Relaxed structures from a DFT study of interstitial Si in Si (Fd-3m)

They can include metastable forms, forms that only their symmetry keeps from distorting, and reference structures, such as a clean host or a free molecule. Many lattices were held, and may come from another functional. Learned potentials proposed many of the starting structures, and made any amorphous part.

A supercell with the defect (217 Si atoms, charge -1, net moment 1 μB), relaxed in r2SCAN:
217
Lattice="16.3327 0 0 0 0 16.3327 0 -16.3327 0" pbc="T T T"
Si 0.681 -15.652 0.682
Si 6.133 -15.657 0.691
Si 11.562 -15.65 0.683
Si 3.399 -12.934 0.684
Si 8.845 -12.929 0.679
Si 14.285 -12.927 0.683
Si 0.676 -10.2 0.692
Si 6.123 -10.21 0.681
Si 11.567 -10.206 0.678
Si 3.403 -7.488 0.679
Si 8.848 -7.485 0.678
Si 14.291 -7.496 0.69
Si 0.682 -4.77 0.683
Si 6.127 -4.766 0.677
Si 11.571 -4.761 0.682
Si 3.406 -2.047 0.683
Si 8.837 -2.041 0.69
Si 14.288 -2.045 0.683
Si 4.765 -14.292 2.041
Si 10.204 -14.288 2.043
Si 15.652 -14.288 2.04
Si 2.041 -11.568 2.041
Si 7.485 -11.569 2.042
Si 12.926 -11.565 2.042
Si 4.763 -8.848 2.042
Si 10.208 -8.844 2.04
Si 15.653 -8.846 2.05
Si 2.045 -6.129 2.043
Si 7.488 -6.124 2.04
Si 12.933 -6.124 2.039
Si 4.768 -3.406 2.041
Si 10.208 -3.4 2.039
Si 15.654 -3.405 2.04
Si 2.045 -0.681 2.04
Si 7.486 -0.68 2.05
Si 12.927 -0.679 2.041
Si 3.407 -15.655 3.402
Si 8.841 -15.651 3.403
Si 14.288 -15.649 3.4
Si 0.677 -12.926 3.402
Si 6.121 -12.932 3.402
Si 11.563 -12.925 3.403
Si 3.401 -10.212 3.402
Si 8.845 -10.206 3.402
Si 14.287 -10.203 3.4
Si 0.682 -7.491 3.403
Si 6.126 -7.487 3.402
Si 11.569 -7.482 3.399
Si 3.408 -4.769 3.402
Si 8.851 -4.763 3.399
Si 14.294 -4.767 3.402
Si 0.684 -2.044 3.4
Si 6.13 -2.046 3.4
Si 11.565 -2.039 3.403
Si 2.044 -14.289 4.756
Si 7.481 -14.289 4.762
Si 12.927 -14.285 4.759
Si 4.762 -11.571 4.764
Si 10.204 -11.565 4.766
Si 15.648 -11.557 4.756
Si 2.044 -8.852 4.762
Si 7.486 -8.847 4.765
Si 12.929 -8.84 4.76
Si 4.768 -6.128 4.766
Si 10.211 -6.122 4.762
Si 15.658 -6.133 4.757
Si 2.048 -3.405 4.759
Si 7.493 -3.404 4.76
Si 12.93 -3.402 4.755
Si 4.776 -0.684 4.756
Si 10.2 -0.674 4.757
Si 15.654 -0.679 4.754
Si 0.682 -15.651 6.11
Si 6.125 -15.655 6.125
Si 11.552 -15.643 6.109
Si 3.4 -12.932 6.127
Si 8.836 -12.927 6.122
Si 14.283 -12.91 6.11
Si 0.678 -10.208 6.125
Si 6.122 -10.21 6.125
Si 11.566 -10.198 6.121
Si 3.406 -7.496 6.122
Si 8.849 -7.483 6.123
Si 14.292 -7.485 6.123
Si 0.69 -4.781 6.109
Si 6.136 -4.766 6.121
Si 11.572 -4.761 6.123
Si 3.423 -2.049 6.11
Si 8.848 -2.04 6.123
Si 14.291 -2.041 6.107
Si 15.662 -14.264 7.447
Si 15.645 -3.428 7.444
Si 2.07 -0.671 7.447
Si 12.905 -0.688 7.443
Si 4.762 -14.294 7.487
Si 10.195 -14.279 7.48
Si 2.038 -11.571 7.488
Si 7.48 -11.567 7.49
Si 12.919 -11.556 7.482
Si 4.765 -8.853 7.49
Si 10.206 -8.841 7.488
Si 15.651 -8.846 7.486
Si 2.054 -6.137 7.48
Si 7.492 -6.126 7.488
Si 12.934 -6.122 7.483
Si 4.777 -3.413 7.481
Si 10.211 -3.398 7.483
Si 7.486 -0.681 7.486
Si 14.175 -15.536 8.718
Si 0.797 -2.158 8.718
Si 3.406 -15.665 8.847
Si 8.844 -15.649 8.846
Si 0.668 -12.927 8.847
Si 11.502 -12.866 8.837
Si 8.83 -10.192 8.847
Si 14.287 -10.206 8.847
Si 0.684 -7.489 8.846
Si 6.141 -7.503 8.848
Si 11.571 -7.48 8.848
Si 3.467 -4.831 8.836
Si 8.852 -4.761 8.848
Si 14.304 -4.767 8.842
Si 6.126 -2.046 8.847
Si 11.566 -2.029 8.842
Si 6.119 -12.932 8.852
Si 3.4 -10.214 8.853
Si 2.03 -14.303 10.186
Si 7.482 -14.292 10.212
Si 12.86 -14.222 10.166
Si 4.752 -11.581 10.219
Si 15.641 -11.568 10.214
Si 10.171 -11.533 10.212
Si 2.04 -8.851 10.212
Si 7.486 -8.847 10.213
Si 12.929 -8.843 10.21
Si 4.799 -6.162 10.212
Si 10.22 -6.112 10.214
Si 15.662 -6.126 10.21
Si 2.111 -3.473 10.166
Si 7.489 -3.403 10.21
Si 12.944 -3.388 10.179
Si 4.765 -0.691 10.214
Si 10.207 -0.67 10.21
Si 14.799 -16.158 10.82
Si 0.175 -1.535 10.82
Si 6.119 -15.655 11.574
Si 0.72 -15.613 11.634
Si 11.569 -15.634 11.556
Si 3.382 -12.95 11.581
Si 8.839 -12.926 11.573
Si 14.27 -12.935 11.557
Si 0.677 -10.214 11.574
Si 6.12 -10.213 11.574
Si 11.562 -10.202 11.571
Si 3.406 -7.494 11.573
Si 8.851 -7.481 11.571
Si 14.293 -7.483 11.57
Si 0.698 -4.763 11.556
Si 6.131 -4.771 11.571
Si 11.589 -4.744 11.572
Si 3.398 -2.063 11.556
Si 14.253 -2.078 11.627
Si 8.85 -2.039 11.57
Si 4.755 -14.303 12.943
Si 10.203 -14.29 12.927
Si 15.635 -14.272 12.948
Si 2.03 -11.578 12.943
Si 7.481 -11.57 12.935
Si 12.929 -11.564 12.926
Si 4.763 -8.852 12.935
Si 10.207 -8.843 12.932
Si 15.651 -8.848 12.933
Si 2.043 -6.129 12.927
Si 7.49 -6.126 12.932
Si 12.94 -6.118 12.936
Si 4.769 -3.404 12.926
Si 10.215 -3.393 12.936
Si 15.668 -3.422 12.946
Si 2.061 -0.699 12.947
Si 7.485 -0.681 12.933
Si 12.909 -0.665 12.947
Si 3.418 -15.666 14.326
Si 8.844 -15.652 14.295
Si 14.288 -15.653 14.307
Si 0.667 -12.915 14.327
Si 6.119 -12.933 14.293
Si 11.569 -12.93 14.288
Si 3.4 -10.214 14.293
Si 8.845 -10.208 14.291
Si 14.287 -10.207 14.294
Si 0.681 -7.489 14.295
Si 6.125 -7.488 14.291
Si 11.57 -7.482 14.289
Si 3.402 -4.764 14.287
Si 8.851 -4.763 14.289
Si 14.3 -4.782 14.32
Si 0.68 -2.044 14.307
Si 6.126 -2.045 14.294
Si 11.55 -2.033 14.321
Si 10.208 -11.569 15.649
Si 4.763 -6.124 15.649
Si 2.043 -14.29 15.657
Si 7.483 -14.292 15.654
Si 12.928 -14.291 15.656
Si 4.76 -11.573 15.655
Si 15.647 -11.551 15.672
Si 2.04 -8.85 15.654
Si 7.485 -8.848 15.653
Si 12.93 -8.844 15.651
Si 10.211 -6.121 15.651
Si 15.653 -6.143 15.669
Si 2.042 -3.405 15.656
Si 7.489 -3.403 15.651
Si 12.928 -3.404 15.654
Si 4.781 -0.685 15.672
Si 10.19 -0.679 15.67
Si 15.651 -0.681 15.663

A supercell with the defect (65 Si atoms, charge -1, net moment 1 μB), relaxed in HSE06:
65
Lattice="10.8884 0 0 0 0 10.8885 0 -10.8885 0" pbc="T T T"
Si 6.123 -10.199 0.671
Si 3.387 -7.501 0.696
Si 8.831 -7.507 0.664
Si 0.689 -4.763 0.67
Si 6.141 -4.748 0.692
Si 3.383 -2.058 0.663
Si 8.812 -2.073 0.719
Si 0.725 -10.165 0.752
Si 4.756 -8.859 2.046
Si 2.029 -6.131 2.045
Si 7.504 -6.121 2.037
Si 4.768 -3.384 2.036
Si 10.2 -8.825 2.059
Si 10.217 -3.418 2.056
Si 2.065 -0.688 2.059
Si 7.466 -0.672 2.059
Si 3.417 -10.225 3.44
Si 8.845 -10.208 3.412
Si 0.663 -7.472 3.439
Si 6.124 -7.485 3.39
Si 3.402 -4.765 3.389
Si 8.855 -4.78 3.422
Si 0.681 -2.042 3.412
Si 6.106 -2.034 3.424
Si 7.483 -3.405 4.746
Si 2.047 -8.842 4.757
Si 7.485 -8.843 4.76
Si 4.767 -6.121 4.754
Si 10.208 -6.119 4.786
Si 2.045 -3.403 4.759
Si 4.769 -0.68 4.788
Si 10.211 -0.677 4.764
Si 0.682 -10.205 6.111
Si 6.118 -10.205 6.123
Si 3.399 -7.489 6.113
Si 8.837 -7.478 6.121
Si 0.684 -4.771 6.123
Si 6.129 -4.759 6.115
Si 3.409 -2.052 6.12
Si 8.839 -2.05 6.099
Si 10.193 -3.422 7.445
Si 7.466 -0.696 7.444
Si 4.755 -8.836 7.481
Si 10.222 -8.825 7.454
Si 2.053 -6.134 7.481
Si 7.479 -6.12 7.484
Si 4.769 -3.409 7.483
Si 2.063 -0.666 7.453
Si 8.743 -10.117 8.722
Si 0.774 -2.145 8.722
Si 3.405 -10.218 8.845
Si 0.672 -7.484 8.845
Si 6.071 -7.446 8.846
Si 3.444 -4.818 8.845
Si 8.853 -4.771 8.842
Si 6.118 -2.035 8.842
Si 2.037 -8.853 10.186
Si 7.43 -8.8 10.166
Si 4.765 -6.124 10.23
Si 10.207 -6.128 10.214
Si 2.09 -3.459 10.165
Si 7.497 -3.391 10.176
Si 4.761 -0.682 10.214
Si 9.357 -10.698 10.825
Si 0.192 -1.534 10.824

A supercell with the defect (65 Si atoms, charge -1, net moment 1 μB), relaxed in PBEsol:
65
Lattice="10.8884 0 0 0 0 10.8885 0 -10.8885 0" pbc="T T T"
Si 0.728 -10.163 0.749
Si 6.123 -10.192 0.667
Si 3.385 -7.502 0.698
Si 8.829 -7.513 0.659
Si 0.693 -4.758 0.665
Si 6.138 -4.75 0.696
Si 3.378 -2.062 0.658
Si 8.803 -2.081 0.708
Si 4.758 -8.857 2.045
Si 2.028 -6.128 2.042
Si 7.507 -6.125 2.032
Si 4.765 -3.382 2.033
Si 10.195 -8.827 2.06
Si 10.225 -3.413 2.056
Si 2.065 -0.695 2.059
Si 7.467 -0.666 2.055
Si 3.42 -10.228 3.437
Si 8.846 -10.209 3.419
Si 0.66 -7.469 3.436
Si 6.125 -7.484 3.39
Si 3.403 -4.764 3.387
Si 8.855 -4.782 3.417
Si 0.68 -2.039 3.422
Si 6.105 -2.033 3.421
Si 2.05 -8.839 4.748
Si 7.482 -3.407 4.737
Si 7.485 -8.844 4.761
Si 4.769 -6.118 4.751
Si 10.207 -6.116 4.79
Si 2.046 -3.404 4.759
Si 4.773 -0.679 4.794
Si 10.211 -0.676 4.772
Si 0.687 -10.2 6.107
Si 6.122 -10.204 6.127
Si 3.401 -7.487 6.106
Si 8.835 -7.48 6.124
Si 0.684 -4.767 6.125
Si 6.13 -4.757 6.112
Si 3.408 -2.055 6.121
Si 8.834 -2.055 6.093
Si 10.187 -3.418 7.446
Si 7.469 -0.703 7.446
Si 4.755 -8.832 7.478
Si 10.229 -8.826 7.457
Si 2.056 -6.134 7.477
Si 7.48 -6.119 7.482
Si 4.769 -3.408 7.482
Si 2.064 -0.66 7.452
Si 8.769 -10.144 8.729
Si 0.749 -2.118 8.726
Si 3.411 -10.217 8.843
Si 0.673 -7.478 8.845
Si 6.071 -7.445 8.845
Si 3.444 -4.819 8.843
Si 8.854 -4.775 8.842
Si 6.114 -2.036 8.844
Si 2.04 -8.851 10.18
Si 7.44 -8.81 10.155
Si 4.764 -6.125 10.233
Si 10.207 -6.127 10.217
Si 2.081 -3.449 10.152
Si 7.488 -3.401 10.169
Si 4.761 -0.682 10.218
Si 9.335 -10.685 10.873
Si 0.202 -1.559 10.869

A supercell with the defect (65 Si atoms, charge -1, net moment 1 μB), relaxed in RPBE:
65
Lattice="10.8884 0 0 0 0 10.8885 0 -10.8885 0" pbc="T T T"
Si 0.727 -10.163 0.747
Si 6.124 -10.195 0.667
Si 3.386 -7.501 0.697
Si 8.83 -7.509 0.661
Si 0.692 -4.761 0.666
Si 6.139 -4.749 0.693
Si 3.381 -2.059 0.661
Si 8.806 -2.078 0.711
Si 4.757 -8.859 2.045
Si 2.028 -6.13 2.043
Si 7.505 -6.123 2.034
Si 4.766 -3.383 2.034
Si 10.197 -8.827 2.059
Si 10.221 -3.416 2.055
Si 2.064 -0.692 2.058
Si 7.466 -0.668 2.056
Si 3.419 -10.227 3.437
Si 8.845 -10.209 3.417
Si 0.661 -7.47 3.437
Si 6.125 -7.485 3.389
Si 3.403 -4.764 3.387
Si 8.855 -4.781 3.419
Si 0.681 -2.042 3.418
Si 6.106 -2.034 3.422
Si 7.482 -3.407 4.74
Si 2.05 -8.839 4.75
Si 7.485 -8.844 4.761
Si 4.768 -6.12 4.751
Si 10.207 -6.118 4.789
Si 2.045 -3.404 4.76
Si 4.77 -0.68 4.791
Si 10.211 -0.677 4.768
Si 0.687 -10.201 6.106
Si 6.121 -10.205 6.125
Si 3.401 -7.487 6.108
Si 8.835 -7.48 6.123
Si 0.683 -4.768 6.125
Si 6.129 -4.758 6.112
Si 3.407 -2.053 6.122
Si 8.836 -2.054 6.094
Si 10.189 -3.419 7.446
Si 7.47 -0.701 7.445
Si 4.755 -8.833 7.479
Si 10.228 -8.827 7.454
Si 2.054 -6.133 7.479
Si 7.478 -6.119 7.483
Si 4.769 -3.409 7.482
Si 2.062 -0.661 7.454
Si 8.767 -10.139 8.727
Si 0.752 -2.121 8.727
Si 3.409 -10.216 8.843
Si 0.673 -7.48 8.844
Si 6.073 -7.447 8.845
Si 3.443 -4.816 8.844
Si 8.854 -4.773 8.842
Si 6.116 -2.035 8.842
Si 2.039 -8.851 10.182
Si 7.441 -8.81 10.159
Si 4.764 -6.125 10.232
Si 10.207 -6.128 10.216
Si 2.082 -3.448 10.158
Si 7.49 -3.398 10.172
Si 4.761 -0.682 10.216
Si 9.338 -10.685 10.864
Si 0.204 -1.554 10.864

A supercell with the defect (65 Si atoms, charge -1, net moment 1 μB), relaxed in r2SCAN:
65
Lattice="10.8884 0 0 0 0 10.8885 0 -10.8885 0" pbc="T T T"
Si 6.115 -10.198 0.669
Si 3.381 -7.507 0.694
Si 8.824 -7.509 0.661
Si 0.69 -4.772 0.668
Si 6.147 -4.741 0.697
Si 3.38 -2.065 0.661
Si 8.82 -2.067 0.719
Si 0.713 -10.176 0.758
Si 4.753 -8.858 2.043
Si 2.029 -6.134 2.041
Si 7.509 -6.118 2.035
Si 4.771 -3.38 2.035
Si 10.191 -8.825 2.062
Si 10.226 -3.42 2.059
Si 2.064 -0.699 2.062
Si 7.467 -0.663 2.059
Si 3.421 -10.23 3.433
Si 8.842 -10.206 3.424
Si 0.659 -7.467 3.433
Si 6.124 -7.483 3.384
Si 3.406 -4.765 3.383
Si 8.862 -4.781 3.423
Si 0.683 -2.046 3.424
Si 6.106 -2.026 3.423
Si 2.05 -8.839 4.743
Si 4.77 -6.119 4.749
Si 7.481 -3.407 4.738
Si 7.484 -8.834 4.762
Si 10.221 -6.11 4.791
Si 2.055 -3.405 4.761
Si 4.778 -0.667 4.791
Si 10.21 -0.679 4.775
Si 0.689 -10.199 6.106
Si 6.123 -10.196 6.131
Si 3.399 -7.489 6.104
Si 8.839 -7.469 6.12
Si 0.693 -4.766 6.131
Si 6.131 -4.757 6.112
Si 8.83 -2.058 6.101
Si 3.419 -2.049 6.119
Si 10.186 -3.425 7.45
Si 2.066 -0.662 7.45
Si 7.463 -0.702 7.45
Si 4.749 -8.831 7.481
Si 10.226 -8.823 7.451
Si 2.057 -6.14 7.482
Si 7.474 -6.119 7.486
Si 4.769 -3.413 7.485
Si 8.754 -10.126 8.715
Si 0.764 -2.135 8.714
Si 3.403 -10.218 8.844
Si 0.671 -7.486 8.845
Si 3.44 -4.819 8.849
Si 8.851 -4.775 8.846
Si 6.114 -2.038 8.846
Si 6.07 -7.449 8.85
Si 2.025 -8.865 10.188
Si 7.436 -8.814 10.164
Si 4.767 -6.121 10.236
Si 10.204 -6.134 10.216
Si 2.075 -3.454 10.163
Si 7.503 -3.386 10.18
Si 4.754 -0.685 10.216
Si 9.355 -10.699 10.819
Si 0.19 -1.537 10.819
